Relaxed structures: P3221 SiO2(10-10) on R-3 MnTiO3(01-12)

1 cell of SiO2(10-10) on 1 of MnTiO3(01-12), with [1-210] along [2-1-10]; the film is strained by +4.9% and +3.3% in the plane and −1.8% along its normal. The learned potential PET-MAD placed the film on the substrate, for up to three pairs of terminations. DFT then relaxed up to 6 Å on each side of the interface, with the rest of the substrate held and the rest of the film rigid, and the same atoms of each slab alone.

The interface (10 Mn, 60 O, 15 Si and 10 Ti atoms), relaxed in r2SCAN+rVV10:
95
Lattice="5.113 0 0 0 5.5626 0 0 0 51.2" pbc="T T F"
O 4.367 4.11 6.538
O 3.488 1.232 6.63
Mn 2.685 3.129 6.944
Ti 4.895 0.194 7.045
O 1.069 1.783 7.492
O 1.59 4.75 7.627
Ti 2.424 0.683 8.343
Mn 0.052 3.321 8.364
O 4.234 5.508 8.749
O 3.269 2.635 8.837
O 1.831 0.795 10.107
O 0.869 3.552 10.227
Ti 2.561 2.758 10.528
Mn 5.109 5.547 10.563
O 3.556 4.17 11.215
O 4.114 1.631 11.331
Ti 0 3.06 12.044
Mn 2.557 0.214 12.085
O 1.679 2.257 12.33
O 0.68 4.977 12.502
O 4.433 3.175 13.797
O 3.433 0.332 13.969
Mn 2.557 2.375 14.215
Ti 0 5.092 14.255
O 0.999 0.958 14.968
O 1.557 3.981 15.084
Mn 0 2.564 15.838
Ti 2.557 5.41 15.797
O 4.236 4.606 16.083
O 3.237 1.764 16.256
O 1.876 5.525 17.55
O 0.877 2.682 17.722
Ti 2.557 1.879 18.008
Mn 0 4.725 17.968
O 3.546 3.31 18.706
O 4.113 0.776 18.815
Ti 0.003 2.203 19.506
Mn 2.557 4.902 19.585
O 1.669 1.383 19.806
O 0.671 4.129 19.981
O 4.425 2.312 21.234
O 3.467 5.114 21.465
Mn 2.584 1.496 21.636
Ti 0.011 4.275 21.748
O 1.607 3.094 22.444
O 1.071 0.09 22.499
Mn 0.061 1.758 23.142
Ti 2.594 4.463 23.328
O 4.205 3.648 23.413
O 3.418 0.738 24.019
O 1.74 4.071 24.929
O 0.177 1.903 25.382
Si 3.827 1.104 25.545
Si 1.37 2.908 25.965
O 2.7 2.019 26.266
O 4.09 5.333 26.418
O 0.8 3.579 27.32
Si 4.91 4.796 27.7
O 0.631 0.507 28.257
O 3.857 4.197 28.772
O 2.571 1.933 29.4
Si 1.135 1.214 29.623
Si 3.691 3.013 29.871
O 0.023 2.302 30.098
O 1.276 0.01 30.702
O 3.173 3.707 31.237
Si 2.23 4.893 31.817
O 3.172 0.516 32.399
O 1.276 4.213 32.931
O 0.023 1.921 33.538
Si 3.691 1.21 33.765
Si 1.134 3.013 34.014
O 2.579 2.302 34.242
O 3.832 0.01 34.846
O 0.617 3.707 35.381
Si 4.786 4.893 35.961
O 0.615 0.516 36.542
O 3.832 4.213 37.075
O 2.579 1.921 37.682
Si 1.134 1.21 37.909
Si 3.691 3.013 38.158
O 0.023 2.302 38.385
O 1.276 0.01 38.989
O 3.171 3.713 39.523
Si 2.248 4.912 40.101
O 3.195 0.531 40.675
O 1.311 4.281 41.257
O 5.052 2.071 41.768
Si 3.663 1.278 42.03
Si 1.098 3.06 42.313
O 2.494 2.278 42.512
O 3.967 0.102 43.12
O 0.598 3.788 43.678
Si 0.183 5.312 43.967
O 0.955 0.743 44.804

The strained slab of P3221 SiO2(10-10) alone (30 O and 15 Si atoms), relaxed in r2SCAN+rVV10:
45
Lattice="5.113 0 0 0 5.5626 0 0 0 33.6" pbc="T T F"
O 1.455 4.29 6.766
O 4.814 2.157 7.302
Si 1.036 3.146 7.684
Si 3.623 1.356 7.909
O 2.187 1.939 8.004
O 3.889 0.003 8.669
O 0.579 3.607 9.224
Si 4.846 4.84 9.795
O 0.633 0.489 10.384
O 3.839 4.219 10.906
O 2.573 1.942 11.503
Si 1.135 1.216 11.738
Si 3.694 3.022 11.993
O 0.026 2.311 12.22
O 1.279 0.019 12.824
O 3.176 3.717 13.359
Si 2.233 4.902 13.939
O 3.175 0.525 14.521
O 1.279 4.222 15.053
O 0.026 1.93 15.66
Si 3.694 1.22 15.887
Si 1.138 3.022 16.136
O 2.582 2.311 16.364
O 3.836 0.019 16.968
O 0.62 3.717 17.503
Si 4.789 4.902 18.083
O 0.619 0.525 18.665
O 3.836 4.222 19.197
O 2.582 1.93 19.804
Si 1.138 1.22 20.031
Si 3.694 3.022 20.28
O 0.026 2.311 20.507
O 1.279 0.019 21.111
O 3.174 3.723 21.645
Si 2.251 4.921 22.223
O 3.198 0.54 22.798
O 1.314 4.29 23.379
O 5.055 2.08 23.89
Si 3.667 1.287 24.152
Si 1.101 3.069 24.435
O 2.497 2.287 24.634
O 3.971 0.111 25.242
O 0.602 3.798 25.8
Si 0.186 5.322 26.089
O 0.958 0.752 26.926

The interface (10 Mn, 60 O, 15 Si and 10 Ti atoms), relaxed in r2SCAN+rVV10:
95
Lattice="5.113 0 0 0 5.5626 0 0 0 51.2" pbc="T T F"
O 4.367 4.11 6.52
O 3.488 1.232 6.612
Mn 2.685 3.129 6.927
Ti 4.895 0.194 7.027
O 1.069 1.783 7.474
O 1.59 4.75 7.61
Ti 2.424 0.683 8.325
Mn 0.052 3.321 8.346
O 4.234 5.508 8.732
O 3.269 2.635 8.819
O 1.831 0.795 10.09
O 0.869 3.552 10.209
Ti 2.561 2.758 10.51
Mn 5.109 5.547 10.546
O 3.556 4.17 11.197
O 4.114 1.631 11.313
Ti 0 3.06 12.026
Mn 2.557 0.214 12.067
O 1.679 2.257 12.312
O 0.68 4.977 12.485
O 4.433 3.175 13.779
O 3.433 0.332 13.951
Mn 2.557 2.375 14.197
Ti 0 5.092 14.237
O 0.999 0.958 14.95
O 1.557 3.981 15.066
Mn 0 2.564 15.82
Ti 2.557 5.41 15.78
O 4.236 4.606 16.065
O 3.237 1.764 16.238
O 1.876 5.525 17.532
O 0.877 2.682 17.704
Mn 0 4.725 17.95
Ti 2.557 1.879 17.99
O 3.553 3.304 18.687
O 4.114 0.766 18.802
Ti 0.003 2.192 19.506
Mn 2.541 4.9 19.528
O 1.678 1.387 19.791
O 0.677 4.108 19.971
O 4.435 2.299 21.233
O 3.417 5.036 21.415
Mn 2.583 1.49 21.639
Ti 5.104 4.262 21.724
O 1.018 0.107 22.387
O 1.553 3.068 22.537
Mn 0.065 1.786 23.25
Ti 2.589 4.46 23.187
O 4.209 3.686 23.438
O 3.427 0.902 23.718
O 1.906 4.901 24.89
Si 2.772 0.669 25.19
O 1.909 1.996 25.574
O 3.899 0.307 26.298
O 0.143 3.574 26.761
Si 1.531 2.776 26.963
Si 4.109 4.588 27.286
O 2.728 3.754 27.456
O 1.333 1.572 28.036
O 4.59 5.26 28.678
Si 0.414 0.921 29.194
O 4.603 2.124 29.765
O 1.405 0.274 30.298
O 2.658 3.545 30.904
Si 4.103 2.834 31.132
Si 1.547 4.637 31.381
O 0.102 3.926 31.608
O 3.962 1.634 32.212
O 2.064 5.331 32.747
Si 3.008 0.954 33.327
O 2.066 2.14 33.909
O 3.962 0.274 34.441
O 0.102 3.545 35.048
Si 1.547 2.834 35.275
Si 4.103 4.637 35.524
O 2.659 3.926 35.752
O 1.405 1.634 36.356
O 4.621 5.331 36.891
Si 0.451 0.954 37.471
O 4.622 2.14 38.053
O 1.405 0.274 38.585
O 2.658 3.545 39.192
Si 4.103 2.834 39.419
Si 1.548 4.64 39.666
O 0.113 3.911 39.91
O 3.952 1.645 40.514
O 2.048 5.362 41.025
Si 2.962 0.995 41.618
O 2.115 2.193 42.251
O 3.941 0.252 42.718
O 0.528 3.901 43.414
Si 4.193 4.463 43.484
Si 1.669 2.693 43.776
O 3.007 3.69 44.142
O 1.232 1.609 44.754

The strained slab of P3221 SiO2(10-10) alone (30 O and 15 Si atoms), relaxed in r2SCAN+rVV10:
45
Lattice="5.113 0 0 0 5.5626 0 0 0 33.6" pbc="T T F"
O 1.572 5.014 6.936
Si 2.427 0.509 7.599
O 2.066 2.061 7.793
O 3.807 0.175 8.366
O 0.121 3.522 8.991
Si 1.545 2.789 9.151
Si 4.091 4.554 9.456
O 2.687 3.786 9.723
O 1.35 1.54 10.191
O 4.569 5.302 10.809
Si 0.414 0.924 11.359
O 4.614 2.131 11.941
O 1.389 0.266 12.472
O 2.642 3.537 13.079
Si 4.087 2.826 13.306
Si 1.53 4.629 13.555
O 0.085 3.918 13.783
O 3.945 1.626 14.387
O 2.048 5.323 14.922
Si 2.991 0.946 15.502
O 2.049 2.132 16.084
O 3.945 0.266 16.616
O 0.085 3.537 17.223
Si 1.53 2.826 17.45
Si 4.087 4.629 17.699
O 2.642 3.918 17.926
O 1.388 1.626 18.53
O 4.604 5.323 19.066
Si 0.435 0.946 19.646
O 4.606 2.132 20.227
O 1.389 0.266 20.76
O 2.642 3.537 21.366
Si 4.087 2.826 21.594
Si 1.532 4.632 21.841
O 0.096 3.903 22.085
O 3.935 1.637 22.689
O 2.031 5.354 23.2
Si 2.945 0.987 23.793
O 2.099 2.185 24.426
O 3.925 0.244 24.892
O 0.511 3.893 25.589
Si 4.177 4.455 25.659
Si 1.652 2.685 25.95
O 2.99 3.682 26.317
O 1.216 1.601 26.928
